Relaxed surfaces of BaNd4Os5Si15 (I4)

Miller indices refer to the conventional cell with roughly a = 9.6 Å, c = 10.0 Å. A slab's termination, or an adsorbate's site, needn't be the most stable one. Unless it was free, the lattice is the bulk crystal's, which may come from another functional.

A (120) slab (5 Ba, 20 Nd, 25 Os and 75 Si atoms), relaxed in r2SCAN:
125
Lattice="9.9711 0 0 0 21.3919 0 0 0 24.5996" pbc="T T F"
Ba 4.802 10.702 7.565
Si 7.29 17.155 7.944
Si 7.357 4.244 8.047
Si 2.255 4.261 8.047
Si 7.36 21.388 8.045
Si 2.269 0.043 8.057
Si 0.829 2.138 8.081
Os 8.414 2.122 8.095
Si 0.813 6.398 8.092
Os 8.421 6.36 8.088
Si 2.201 8.482 8.072
Si 7.446 8.5 8.07
Si 0.797 10.696 8.111
Os 8.403 10.684 8.114
Si 2.211 12.864 8.086
Si 7.476 12.868 8.05
Si 0.821 14.909 8.086
Os 8.394 15.013 8.062
Si 2.341 17.126 8.087
Si 0.853 19.335 8.085
Os 8.4 19.274 8.064
Nd 4.937 2.123 8.23
Nd 4.937 6.405 8.24
Nd 4.914 19.224 8.236
Nd 4.917 15.013 8.256
Os 3.407 4.297 10.138
Si 7.389 6.426 10.14
Os 3.416 8.553 10.133
Si 5.779 8.62 10.126
Si 5.788 12.798 10.141
Si 7.382 14.838 10.146
Ba 9.835 17.119 10.144
Nd 9.957 0.012 10.21
Si 2.324 2.138 10.151
Si 7.403 2.144 10.155
Si 5.787 4.291 10.162
Nd 9.942 4.265 10.185
Si 2.338 6.428 10.21
Nd 9.946 8.556 10.221
Si 2.368 10.705 10.219
Si 7.369 10.711 10.169
Nd -0.001 12.833 10.23
Os 3.432 12.845 10.159
Si 2.353 14.965 10.232
Os 3.441 17.109 10.216
Si 5.8 17.107 10.217
Si 2.347 19.244 10.235
Si 7.392 19.373 10.151
Os 3.411 21.371 10.166
Si 5.783 21.358 10.173
Si 7.346 8.572 12.206
Si 7.364 -0.001 12.318
Si 0.776 2.139 12.3
Ba 4.904 2.139 12.3
Os 8.413 2.139 12.3
Si 7.364 4.279 12.282
Si 2.378 4.381 12.286
Si 0.755 6.399 12.271
Nd 5.003 6.431 12.276
Os 8.377 6.413 12.27
Si 2.395 8.591 12.261
Si 0.778 10.702 12.287
Nd 5 10.709 12.264
Os 8.389 10.723 12.291
Si 2.423 12.835 12.3
Si 7.336 12.835 12.3
Os 8.389 14.947 12.308
Si 0.778 14.969 12.313
Nd 5 14.961 12.335
Si 2.395 17.079 12.338
Nd 5.003 19.239 12.323
Si 0.755 19.272 12.328
Os 8.377 19.257 12.33
Si 2.378 21.29 12.314
Si 7.346 17.098 12.393
Nd 9.942 0.014 14.414
Si 2.324 2.141 14.449
Si 7.403 2.134 14.445
Os 3.411 4.299 14.433
Si 5.783 4.312 14.427
Nd 9.957 4.267 14.39
Si 7.392 6.297 14.449
Si 2.347 6.427 14.364
Os 3.441 8.562 14.384
Si 5.8 8.563 14.382
Si 2.353 10.705 14.367
Nd -0.001 12.837 14.369
Os 3.432 12.825 14.441
Si 2.368 14.965 14.381
Si 7.369 14.96 14.431
Nd 9.946 17.114 14.379
Si 2.338 19.242 14.39
Si 5.787 21.379 14.438
Ba 9.835 8.551 14.455
Si 7.382 10.832 14.453
Si 5.788 12.872 14.459
Os 3.416 17.118 14.467
Si 5.779 17.05 14.473
Si 7.389 19.244 14.46
Os 3.407 21.374 14.461
Nd 4.917 10.657 16.343
Nd 4.937 2.156 16.37
Nd 4.914 6.447 16.363
Nd 4.937 19.266 16.359
Si 0.829 2.14 16.518
Os 8.414 2.156 16.505
Si 2.269 4.235 16.542
Si 0.853 6.335 16.514
Os 8.4 6.396 16.536
Si 2.341 8.544 16.513
Os 8.394 10.657 16.538
Si 0.821 10.761 16.514
Si 2.211 12.806 16.514
Si 7.476 12.803 16.55
Si 0.797 14.974 16.489
Os 8.403 14.986 16.486
Si 2.201 17.188 16.527
Si 7.446 17.171 16.53
Si 0.813 19.272 16.508
Os 8.421 19.31 16.512
Si 2.255 0.017 16.553
Si 7.357 0.034 16.553
Si 7.36 4.282 16.555
Si 7.29 8.516 16.656
Ba 4.802 14.968 17.035

A (110) slab (4 Ba, 16 Nd, 20 Os and 60 Si atoms), relaxed in r2SCAN:
100
Lattice="9.9711 0 0 0 13.5294 0 0 0 29.3294" pbc="T T F"
Ba 9.886 13.511 7.632
Si 5.794 13.307 8.087
Os 3.478 13.352 8.128
Si 2.407 11.392 8.658
Si 7.229 11.407 8.683
Si 2.435 4.242 8.801
Si 7.331 4.809 8.983
Si 0.743 2.72 9.319
Nd 5.066 2.671 9.341
Os 8.409 2.77 9.343
Os 3.486 9.469 9.35
Si 5.853 9.45 9.318
Nd 9.905 9.566 9.487
Si 7.395 0.69 9.845
Si 2.434 0.823 9.894
Si 7.258 7.333 9.961
Si 2.359 7.569 10.085
Si 5.66 5.527 10.535
Os 3.332 5.466 10.55
Si 0.794 12.214 10.609
Os 8.423 12.182 10.624
Nd 9.929 5.42 10.706
Nd 4.907 12.162 10.7
Si 2.343 3.396 11.282
Si 7.382 3.363 11.327
Si 2.409 10.102 11.301
Si 7.328 10.194 11.37
Si 5.772 1.377 11.938
Os 8.381 8.125 11.914
Nd 9.953 1.339 11.977
Os 3.41 1.387 11.964
Si 0.78 8.128 11.962
Nd 4.985 8.11 11.983
Si 7.301 6.083 12.596
Si 2.375 6.163 12.604
Si 2.34 12.848 12.568
Si 7.374 12.902 12.61
Si 0.769 4.023 13.271
Nd 4.982 4.085 13.289
Os 8.376 4.063 13.318
Nd 0.003 10.829 13.345
Os 3.39 10.813 13.316
Si 5.749 10.788 13.305
Si 7.33 8.861 13.944
Si 7.37 2.037 13.996
Si 2.308 2.107 13.96
Si 2.378 8.79 13.971
Si 0.762 0.002 14.667
Ba 4.888 -0.001 14.663
Os 8.401 -0.001 14.668
Os 3.415 6.766 14.661
Si 5.747 6.763 14.662
Ba 9.874 6.765 14.666
Si 2.384 4.727 15.334
Si 7.293 4.657 15.369
Si 2.345 11.433 15.385
Si 7.364 11.504 15.359
Os 3.391 2.702 16.011
Nd 9.968 2.68 16.041
Si 0.764 9.507 16.024
Nd 4.989 9.465 15.984
Os 8.376 9.482 16.013
Si 5.755 2.742 16.058
Si 7.36 0.602 16.726
Si 2.315 0.681 16.734
Si 2.388 7.392 16.719
Si 7.325 7.446 16.762
Nd -0.001 12.184 17.347
Si 0.786 5.388 17.391
Nd 4.967 5.426 17.352
Os 8.396 5.378 17.366
Os 3.395 12.169 17.416
Si 5.766 12.166 17.367
Si 2.396 3.402 18.003
Si 7.328 3.369 18.047
Si 2.343 10.1 17.959
Si 7.395 10.193 18.028
Nd 4.943 1.344 18.623
Nd 9.893 8.132 18.63
Os 3.437 8.112 18.705
Si 5.779 8.08 18.72
Si 0.675 1.238 18.794
Os 8.317 1.299 18.779
Si 7.345 12.725 19.245
Si 7.419 5.941 19.436
Si 2.273 12.961 19.368
Si 2.409 6.075 19.484
Nd 4.919 10.728 19.842
Os 3.423 3.995 19.987
Si 5.729 4.045 20.011
Nd 0.08 4.094 19.988
Si 0.867 10.844 20.011
Os 8.472 10.825 19.979
Si 2.345 1.955 20.346
Si 7.421 2.522 20.528
Si 2.243 8.887 20.646
Si 7.393 8.902 20.672
Os 8.463 6.942 21.201
Si 0.808 6.987 21.242
Ba 4.901 6.783 21.698

A (101) slab (2 Ba, 8 Nd, 10 Os and 30 Si atoms), relaxed in r2SCAN with the first 20 atoms held:
50
Lattice="8.4034 0 0 2.9578 7.8656 0 0 0 28.9101" pbc="T T F"
Si 7.708 0.676 12.037
Nd 7.629 7.607 12.305
Si 10.254 5.91 12.438
Os 1.556 1.078 12.698
Si 4.445 6.564 12.733
Si 6.614 4.579 13.425
Nd 3.575 3.646 13.682
Si 6.183 1.989 13.825
Si 8.792 2.6 14.107
Os 8.856 4.954 14.071
Si 2.571 0.622 14.803
Ba 10.818 7.489 15.149
Si 5.151 5.858 15.236
Si 7.609 6.493 15.42
Os 4.796 1.022 15.461
Si 9.912 4.401 16.153
Nd 6.848 3.57 16.441
Si 1.08 1.937 16.622
Si 3.657 2.531 16.876
Os 3.746 4.892 16.857
Ba 5.404 3.698 7.778
Si 8.595 4.669 8.062
Si 8.255 2.234 8.513
Os 2.418 5.054 8.709
Si 2.263 2.719 8.755
Si 4.429 0.662 9.359
Si 7.103 5.968 9.68
Nd 4.355 7.656 9.659
Os 6.714 1.147 9.912
Si 9.642 6.622 9.998
Si 3.364 4.648 10.761
Si 2.965 1.975 11.067
Nd 8.737 3.705 11.079
Os 5.634 5.059 11.293
Si 5.6 2.669 11.358
Si 5.78 0.741 17.628
Nd 5.802 7.514 17.777
Si 8.4 5.78 17.869
Os 8.088 1.01 18.299
Si 2.762 6.462 18.363
Si 4.743 4.496 18.97
Nd 1.709 3.445 19.199
Si 4.379 1.896 19.46
Os 7.025 4.858 19.475
Si 6.811 2.541 19.559
Si 0.859 0.253 20.176
Nd 8.902 7.248 20.377
Si 3.274 5.783 20.7
Si 5.776 6.351 20.735
Os 2.972 0.779 20.898

A (130) slab (4 Ba, 16 Nd, 20 Os and 60 Si atoms), relaxed in r2SCAN with the first 38 atoms held:
100
Lattice="9.9711 0 0 -4.9856 15.1263 0 0 0 27.9011" pbc="T T F"
Nd 0.002 7.872 11.832
Os 3.402 7.884 11.852
Si 5.755 7.895 11.854
Si -2.624 9.863 12.122
Si 2.373 9.982 12.141
Ba -0.124 12.101 12.438
Os 3.416 12.101 12.438
Si 5.739 12.101 12.438
Si 2.373 14.221 12.735
Si -2.624 14.34 12.754
Si 0.77 1.181 13.022
Nd 4.988 1.204 13.043
Os 8.388 1.192 13.024
Si 7.347 3.341 13.225
Si 2.373 3.322 13.344
Nd 4.988 5.445 13.642
Os -1.583 5.464 13.63
Si 0.77 5.467 13.619
Si 2.366 7.563 13.951
Si 7.352 7.563 13.951
Os -1.583 9.662 14.271
Si 0.77 9.66 14.282
Nd 4.988 9.681 14.259
Si 2.373 11.804 14.557
Si -2.624 11.785 14.676
Os -1.583 13.934 14.877
Si 0.77 13.945 14.879
Nd 4.988 13.923 14.858
Si 7.347 0.787 15.147
Si 2.373 0.906 15.166
Ba -0.124 3.025 15.463
Os 3.416 3.025 15.463
Si 5.739 3.025 15.463
Si 2.373 5.145 15.76
Si 7.347 5.264 15.779
Os 3.402 7.243 16.049
Si 5.755 7.231 16.047
Nd 0.002 7.254 16.069
Os 3.438 12.726 8.304
Si -4.223 12.993 8.307
Si 2.354 10.669 8.353
Nd -0.025 12.724 8.481
Si 2.389 14.833 8.505
Si -2.722 14.889 8.53
Si 0.825 1.804 8.887
Os 8.428 1.769 8.875
Nd 4.908 1.772 9.032
Ba 4.802 6.121 9.012
Si 7.346 3.814 9.116
Si 2.219 3.844 9.169
Si -2.119 8.098 9.341
Si 0.823 5.957 9.449
Os -1.518 5.897 9.454
Si 2.303 8.39 9.764
Si 0.581 10.075 9.809
Os -1.702 10.246 9.985
Nd 4.985 10.395 10.09
Si -2.688 12.449 10.151
Si 2.437 12.577 10.362
Os -1.57 14.543 10.626
Si 0.808 14.56 10.654
Nd 4.982 14.563 10.706
Si 7.396 1.493 10.915
Si 2.343 1.508 11.015
Os 3.412 3.624 11.238
Si 5.772 3.715 11.207
Nd -0.036 3.603 11.304
Si 7.372 5.832 11.511
Si 2.358 5.752 11.596
Si 2.356 9.374 16.286
Si -2.583 9.381 16.373
Nd -0.026 11.493 16.6
Si 5.782 11.417 16.675
Os 3.422 11.487 16.654
Si 2.333 13.59 16.894
Si -2.573 13.525 16.978
Si 0.791 0.544 17.241
Nd 4.896 0.585 17.261
Os 8.396 0.554 17.271
Si 7.337 2.683 17.643
Si 2.421 2.812 17.605
Nd 4.959 4.744 17.8
Si 0.752 4.991 17.893
Os 8.343 4.912 17.959
Si 7.406 7.069 17.989
Si 2.225 6.971 18.131
Os -1.547 9.145 18.422
Si 0.825 9.123 18.412
Si 2.221 11.235 18.714
Si -2.604 11.206 18.788
Ba 4.777 8.999 18.906
Nd 4.923 13.31 18.85
Os -1.517 13.247 19.016
Si 0.848 13.258 19.011
Si 7.26 0.181 19.333
Si 2.355 0.123 19.352
Os 3.445 2.134 19.518
Nd 0.116 2.359 19.461
Si 5.795 2.2 19.664
Si 7.415 3.914 19.849

A (312) slab (4 Ba, 16 Nd, 20 Os and 60 Si atoms), relaxed in r2SCAN with the first 50 atoms held:
100
Lattice="8.4034 0 0 3.428 20.9942 0 0 0 24.8312" pbc="T T F"
Si 3.695 3.884 10.507
Si 7.766 8.042 10.486
Si 3.405 12.251 10.524
Si 7.466 16.481 10.545
Si 11.537 20.639 10.525
Si 2.163 0.184 10.908
Nd 1.088 5.496 10.917
Nd 5.142 9.689 10.919
Nd 9.18 13.889 10.909
Nd 4.83 18.082 10.911
Si 7.895 18.962 10.912
Ba 5.372 1.214 10.979
Si 8.486 2.271 10.981
Si 6.304 4.368 10.974
Si 4.127 6.461 10.981
Si 1.957 8.563 10.98
Si 8.178 10.66 10.973
Si 10.042 16.958 10.981
Si 6.084 12.732 11.059
Si 3.78 14.948 11.055
Os 2.308 2.432 11.734
Os 6.368 6.602 11.714
Os 2.027 10.821 11.729
Os 10.132 19.194 11.739
Os 6.073 15.024 11.758
Si 6.996 2.915 13.132
Si 2.664 7.073 13.111
Si 6.653 11.312 13.093
Si 10.724 15.471 13.073
Si 6.363 19.68 13.111
Nd 0.306 0.323 13.496
Nd 4.36 4.516 13.497
Si 7.425 5.396 13.499
Si 5.121 7.613 13.494
Nd 4.045 12.924 13.503
Nd 8.1 17.117 13.505
Si 3.31 1.382 13.641
Si 1.169 3.392 13.567
Ba 8.33 8.643 13.566
Si 3.041 9.699 13.568
Si 9.262 11.796 13.561
Si 7.084 13.89 13.567
Si 4.915 15.991 13.567
Si 11.136 18.088 13.559
Si 9.042 20.16 13.645
Os 5.602 1.458 14.345
Os 1.259 5.628 14.325
Os 5.266 9.86 14.32
Os 9.326 14.031 14.301
Os 4.984 18.25 14.316
Si 4.832 0.686 7.934
Ba 5.846 14.782 7.926
Si 8.925 4.918 8.011
Si 4.588 9.072 8.018
Si 4.213 17.593 8.023
Si 8.679 13.247 8.051
Si 7.506 1.062 8.507
Nd 2.177 2.287 8.457
Si 5.162 3.311 8.49
Si 3.076 5.283 8.493
Nd 6.218 6.452 8.461
Si 9.217 7.419 8.469
Si 7.085 9.452 8.461
Nd 1.9 10.628 8.489
Si 4.903 11.503 8.472
Si 2.658 13.722 8.512
Si 8.937 15.816 8.529
Si 6.752 17.92 8.488
Nd 9.933 19.07 8.476
Si 4.517 20.114 8.484
Os 7.494 3.408 9.087
Os 3.126 7.599 9.1
Os 7.2 11.756 9.116
Os 2.815 16.045 9.128
Os 6.84 20.213 9.07
Si 1.87 1.928 15.831
Si 5.625 14.476 15.809
Si 9.598 18.768 15.791
Si 5.935 6.158 15.908
Nd 7.222 11.822 15.939
Si 10.418 12.699 15.909
Si 7.992 15.097 15.912
Si 6.051 16.955 15.935
Si 3.666 19.317 15.941
Nd 6.89 20.252 15.94
Si 6.685 0.206 15.985
Si 4.31 2.511 15.974
Nd 7.526 3.441 15.96
Si 2.349 4.392 15.973
Nd 3.163 7.634 15.963
Si 3.958 10.809 15.988
Si 8.409 6.628 16.056
Si 6.313 8.646 16.051
Si 9.92 10.274 16.066
Ba 2.819 16.009 16.522
Os 4.167 12.95 16.729
Os 8.15 17.258 16.746
Os 0.42 0.445 16.775
Os 4.473 4.643 16.787
Os 8.436 8.756 16.924

A (211) slab (3 Ba, 12 Nd, 15 Os and 45 Si atoms), relaxed in r2SCAN with the first 29 atoms held:
75
Lattice="8.4034 0 0 0.4701 13.8103 0 0 0 27.7378" pbc="T T F"
Nd 2.184 1.251 11.739
Si 0.447 3.842 11.832
Os 3.88 11.881 11.943
Si 5.221 2.195 11.974
Si 3.126 4.214 12.447
Nd 6.222 5.379 12.517
Si 4.508 7.993 12.644
Os 7.472 2.212 12.748
Si 0.822 6.392 12.858
Si 7.084 8.38 13.162
Nd 1.873 9.497 13.304
Si 8.579 12.082 13.403
Si 4.937 10.362 13.47
Os 3.115 6.335 13.563
Si 2.633 12.54 13.88
Ba 5.842 13.538 14.143
Si 3.695 2.438 14.179
Si 0.083 0.765 14.343
Os 7.174 10.435 14.325
Si 6.304 2.827 14.729
Nd 1.088 3.945 14.884
Si 7.766 6.527 14.938
Os 2.308 0.783 15.112
Si 4.127 4.882 15.127
Si 1.957 6.946 15.52
Nd 5.142 8.064 15.671
Si 3.405 10.655 15.763
Os 6.368 4.883 15.874
Si 8.178 9.007 15.906
Si 6.48 10.962 8.113
Si 0.442 11.243 8.626
Si 1.615 1.219 8.755
Nd 3.692 12.331 8.789
Os 5.077 9.355 8.946
Si 6.69 13.354 8.977
Si 4.139 1.476 9.267
Nd 7.343 2.637 9.52
Si 5.769 5.238 9.559
Os 0.613 13.407 9.599
Si 1.94 3.522 9.696
Ba 2.932 6.815 9.679
Si 8.16 5.607 10.109
Si 6.162 7.718 10.189
Si 1.11 9.535 10.235
Os 4.245 3.611 10.344
Si 3.795 9.842 10.786
Si 5.251 13.545 11.009
Nd 6.953 10.926 11.097
Os 8.292 7.766 11.162
Si 1.589 11.969 11.255
Si 7.476 0.117 11.638
Si 6.033 11.041 16.368
Nd 0.773 12.215 16.425
Si 6.936 0.978 16.508
Os 2.007 9.031 16.686
Si 3.711 13.151 16.778
Si 1.052 1.395 16.974
Nd 4.272 2.503 17.134
Si 7.48 3.297 17.311
Si 2.657 5.085 17.428
Os 6.01 13.171 17.552
Si 5.046 5.638 17.665
Si 3.102 7.466 18.018
Os 1.273 3.368 18.166
Si 6.612 9.263 18.188
Ba 8.27 6.426 18.504
Si 0.674 9.757 18.468
Nd 3.921 10.687 18.675
Os 5.192 7.604 18.897
Si 7.095 11.604 18.871
Si 2.288 13.209 19.045
Si 4.069 0.131 19.223
Nd 7.649 0.819 19.346
Si 2.225 1.742 19.495
Os 0.806 11.643 19.739

A (121) slab (3 Ba, 12 Nd, 15 Os and 45 Si atoms), relaxed in r2SCAN with the first 25 atoms held:
75
Lattice="8.4034 0 0 -0.4701 13.8103 0 0 0 26.6148" pbc="T T F"
Si 6.614 2.116 11.835
Si 1.487 4.877 11.834
Si 4.651 7.564 11.841
Si -0.302 10.486 11.834
Si 2.876 13.156 11.832
Si 4.038 1.876 12.436
Si 0.267 12.889 12.449
Si 7.296 4.597 12.494
Si 2.193 7.395 12.48
Si 5.422 10.154 12.471
Os 7.754 0.737 13.378
Os 2.645 3.524 13.374
Os 5.898 6.253 13.411
Os 0.789 9.04 13.407
Os 4.044 11.784 13.387
Si 0.352 2.891 13.692
Si 5.529 0.089 13.793
Si 3.657 5.615 13.801
Si 1.793 11.132 13.804
Si 6.955 8.347 13.915
Nd 5.752 3.127 14.735
Nd 0.618 5.894 14.728
Nd 3.89 8.655 14.739
Nd 7.159 11.422 14.732
Ba 2.414 0.458 14.783
Si 0.429 6.082 8.009
Si 3.705 9.021 8.048
Si 6.908 11.726 8.046
Si 2.234 0.65 8.07
Si 5.445 3.35 8.064
Si 8.147 0.31 8.541
Si 2.983 3.04 8.521
Si 6.174 5.728 8.53
Si 1.246 8.689 8.532
Si 4.417 11.397 8.51
Os 6.723 1.961 9.474
Os 1.605 4.714 9.481
Os 4.829 7.504 9.452
Os -0.265 10.312 9.453
Os 2.996 13.04 9.478
Si 5.821 9.69 9.823
Si 4.46 1.353 9.928
Si 7.721 4.093 9.87
Si 2.583 6.87 9.887
Si 0.736 12.412 9.923
Ba 7.856 7.269 10.845
Nd 1.393 1.657 10.905
Nd 4.664 4.414 10.91
Nd 2.816 9.968 10.906
Nd 6.045 12.712 10.893
Si 3.989 11.83 15.743
Si 7.629 0.712 15.761
Si 2.704 3.653 15.752
Si 5.84 6.363 15.776
Si 0.731 9.084 15.75
Si -0.057 3.375 16.274
Si 5.122 0.61 16.36
Si 3.269 6.136 16.363
Si 6.451 8.842 16.373
Si 1.352 11.633 16.363
Os 7.002 4.97 17.294
Os 1.856 7.726 17.3
Os 5.138 10.523 17.317
Os 3.729 2.203 17.364
Os -0.007 13.264 17.373
Si 2.868 9.85 17.64
Si 4.777 4.27 17.702
Si 8.086 7.021 17.789
Si 6.191 12.576 17.796
Si 1.549 1.47 18.035
Nd 1.622 4.611 18.329
Nd -0.217 10.198 18.34
Nd 6.826 1.946 18.359
Nd 3.1 12.906 18.367
Ba 4.884 7.469 18.92

A (001) slab (3 Ba, 12 Nd, 15 Os and 45 Si atoms), relaxed in r2SCAN with the first 25 atoms held:
75
Lattice="9.5667 0 0 0 9.5667 0 0 0 29.1652" pbc="T T F"
Si 2.899 0.978 12.886
Si 8.589 2.899 12.886
Si 4.783 4.783 12.902
Si 0.978 6.667 12.886
Si 6.667 8.589 12.886
Nd 5.746 1.912 13.653
Nd 1.912 3.82 13.653
Nd 7.655 5.746 13.653
Nd 3.82 7.655 13.653
Ba 0 0 13.779
Os 2.894 0.968 15.238
Os 8.599 2.894 15.238
Os 4.783 4.783 15.225
Os 0.968 6.673 15.238
Os 6.673 8.599 15.238
Si 4.783 0 16.275
Si 7.543 1.008 16.28
Si 1.008 2.024 16.28
Si 3.832 2.866 16.268
Si 6.7 3.832 16.268
Si 0 4.783 16.275
Si 2.866 5.735 16.268
Si 5.735 6.7 16.268
Si 8.559 7.543 16.28
Si 2.024 8.559 16.28
Si 5.761 1.62 7.937
Si 1.611 3.803 7.937
Si 7.95 5.758 7.936
Si 3.802 7.951 7.933
Si -0.001 0.004 7.996
Ba 4.782 4.783 8.086
Nd 2.805 1.044 8.7
Nd 8.519 2.807 8.713
Nd 1.043 6.759 8.703
Nd 6.756 8.519 8.699
Os 5.729 1.906 10.229
Os 1.908 3.838 10.228
Os 7.658 5.735 10.228
Os 3.834 7.662 10.226
Os 0.001 0 10.293
Si 7.596 0.913 11.31
Si 0.927 1.966 11.313
Si 3.841 2.915 11.281
Si 6.642 3.847 11.281
Si 9.561 4.775 11.299
Si 2.926 5.724 11.283
Si 5.719 6.645 11.282
Si 8.634 7.607 11.318
Si 1.961 8.633 11.316
Si 4.784 9.564 11.305
Si 0.007 0.009 17.927
Si 1.886 3.817 17.91
Si 5.767 1.911 17.951
Si 7.665 5.729 17.956
Si 3.816 7.681 17.955
Nd 2.875 0.942 18.484
Nd 0.942 6.705 18.465
Nd 6.681 8.617 18.487
Nd 8.645 2.862 18.619
Ba 4.75 4.8 18.763
Os 5.777 1.896 20.346
Os 1.86 3.825 20.278
Os 3.824 7.737 20.344
Os 0.037 9.531 20.294
Os 7.705 5.738 20.357
Si 7.49 0.585 21.023
Si 1.3 1.716 21.009
Si 6.809 3.782 20.989
Si 2.575 5.9 21.045
Si 5.922 7.131 21.014
Si 4.227 0.268 21.135
Si 3.607 2.503 21.053
Si 0.266 5.311 21.068
Si 1.6 8.051 21.073
Si 8.162 7.891 21.155

A (123) slab (4 Ba, 16 Nd, 20 Os and 60 Si atoms), relaxed in r2SCAN with the first 40 atoms held:
100
Lattice="8.4034 0 0 2.9578 20.6871 0 0 0 26.4486" pbc="T T F"
Si 4.467 3.262 11.915
Si 3.31 7.633 11.91
Si 2.263 11.65 11.902
Si 9.572 15.792 11.908
Si 8.486 19.937 11.903
Os 6.704 3.96 12.415
Os 5.602 8.132 12.412
Os 4.514 12.249 12.392
Os 3.41 16.361 12.393
Os 10.712 20.533 12.39
Nd 1.402 2.575 12.464
Nd 8.71 6.715 12.459
Nd 7.629 10.858 12.467
Nd 6.533 14.999 12.462
Ba 5.372 19.111 12.562
Si 9.141 13.484 13.149
Si 4.038 1.096 13.179
Si 6.614 1.741 13.221
Si 2.935 5.197 13.182
Si 1.85 9.302 13.159
Si 4.445 10.017 13.219
Si 3.346 14.154 13.212
Si 8.109 17.602 13.189
Si 10.567 18.262 13.15
Si 5.614 5.906 13.299
Si 0.352 0.218 14.535
Si 7.708 4.235 14.527
Si 6.614 8.377 14.533
Si 5.529 12.522 14.528
Si 4.467 16.535 14.539
Os 2.645 0.717 15.037
Os 1.556 4.834 15.017
Os 8.856 8.946 15.017
Os 7.754 13.118 15.015
Os 6.704 17.233 15.04
Nd 4.672 3.443 15.092
Nd 3.575 7.584 15.087
Nd 9.806 15.847 15.089
Nd 8.71 19.988 15.084
Ba 2.414 11.696 15.187
Si 8.808 20.291 7.992
Si 4.258 1.232 8.496
Si 2.068 9.422 8.599
Si 6.269 14.926 9.347
Si 5.166 18.955 9.331
Si 1.09 2.598 9.362
Ba 5.311 5.816 9.406
Si 8.491 6.657 9.39
Si 7.375 10.823 9.369
Os 3.373 2.969 9.796
Os 2.274 7.384 9.8
Os 9.651 11.306 9.781
Os 8.552 15.513 9.84
Os 7.41 19.687 9.768
Nd 10.598 18.339 9.923
Nd 3.25 14.086 10.003
Nd 6.73 1.794 10.058
Nd 4.567 10.082 10.07
Si 0.82 0.231 10.548
Si 2.183 5.016 10.499
Si 4.884 16.676 10.549
Si 8.14 4.424 10.577
Si 7.075 8.475 10.588
Si 5.976 12.706 10.58
Si 8.511 13.3 10.599
Si 7.401 17.4 10.605
Si 3.305 0.832 10.763
Si 9.513 9.175 10.799
Si 7.516 10.796 15.598
Si 6.426 14.972 15.68
Si 7.329 2.002 15.803
Si 6.23 5.986 15.788
Si 5.139 10.145 15.827
Si 2.917 18.526 15.848
Si 5.437 19.155 15.796
Si 1.55 2.654 15.916
Si 3.978 14.35 15.879
Si 8.922 6.749 15.951
Si 8.94 13.533 16.925
Si 7.914 17.595 16.898
Si 3.636 1.264 17.096
Si 1.64 8.921 17.105
Si 2.538 5.076 17.184
Nd 5.691 12.575 17.5
Nd 4.605 16.748 17.51
Nd 0.644 0.249 17.565
Os 5.877 1.554 17.562
Os 4.781 5.691 17.56
Nd 6.745 8.302 17.606
Os 3.737 9.836 17.658
Os 2.572 13.961 17.745
Os 9.913 18.117 17.68
Si 4.508 3.43 18.249
Ba 7.767 4.248 18.342
Si 3.607 7.571 18.286
Si 2.215 2.781 18.411
Si 1.129 6.962 18.377
Si 9.203 20.176 18.4
Si 3.019 11.83 18.548
Si 10.272 16.006 18.481

A (100) slab (3 Ba, 12 Nd, 15 Os and 45 Si atoms), relaxed in r2SCAN:
75
Lattice="9.5667 0 0 0 9.9711 0 0 0 30.8862" pbc="T T F"
Si 8.577 2.583 8.22
Os 0.905 1.483 8.886
Si 7.552 4.553 8.997
Si 1.03 9.142 8.982
Si 6.324 2.571 9.111
Nd 0.884 5.03 9.057
Si 2.751 2.526 9.843
Os 7.788 6.708 9.798
Si 2.765 7.746 9.781
Nd 7.705 9.89 9.819
Ba 4.765 5.182 10.325
Os 4.789 1.556 10.572
Si 4.668 9.179 10.618
Si 0.091 7.654 10.731
Si 0.158 2.532 10.792
Si 6.618 7.629 11.596
Si 1.926 4.171 11.711
Os 1.915 6.533 11.689
Nd 1.92 0.005 11.774
Si 6.575 2.533 11.797
Si 3.851 2.597 12.546
Nd 8.547 5.04 12.464
Os 8.572 1.593 12.58
Si 8.567 9.217 12.576
Si 3.784 7.619 12.677
Si 5.727 4.208 13.446
Si 0.996 2.631 13.486
Os 5.725 6.556 13.524
Nd 5.717 9.939 13.535
Si 1.029 7.559 13.593
Si 7.495 2.656 14.44
Os 2.911 1.577 14.486
Nd 2.903 4.944 14.516
Si 7.644 7.562 14.461
Si 2.905 9.187 14.528
Ba 0 0.117 15.443
Si 4.783 2.615 15.443
Si 0 4.213 15.443
Os 0 6.525 15.443
Si 4.783 7.597 15.443
Os 6.656 1.577 16.4
Si 2.072 2.656 16.446
Nd 6.664 4.944 16.37
Si 1.923 7.562 16.425
Si 6.662 9.187 16.358
Si 8.538 7.559 17.293
Si 8.57 2.631 17.401
Si 3.84 4.208 17.44
Os 3.842 6.556 17.362
Nd 3.85 9.939 17.351
Si 5.783 7.619 18.209
Os 0.994 1.593 18.306
Si 5.716 2.597 18.34
Si 0.999 9.217 18.31
Nd 1.02 5.04 18.422
Nd 7.646 0.005 19.112
Si 2.991 2.533 19.089
Si 7.641 4.171 19.175
Os 7.652 6.533 19.197
Si 2.948 7.629 19.29
Si 9.409 2.532 20.094
Si 9.476 7.654 20.155
Os 4.778 1.556 20.315
Si 4.898 9.179 20.268
Ba 4.802 5.182 20.561
Si 6.815 2.526 21.043
Os 1.778 6.708 21.088
Si 6.802 7.746 21.105
Nd 1.862 9.89 21.067
Si 3.242 2.571 21.775
Nd 8.683 5.03 21.829
Si 2.015 4.553 21.89
Si 8.536 9.142 21.904
Os 8.661 1.483 22
Si 0.99 2.583 22.666
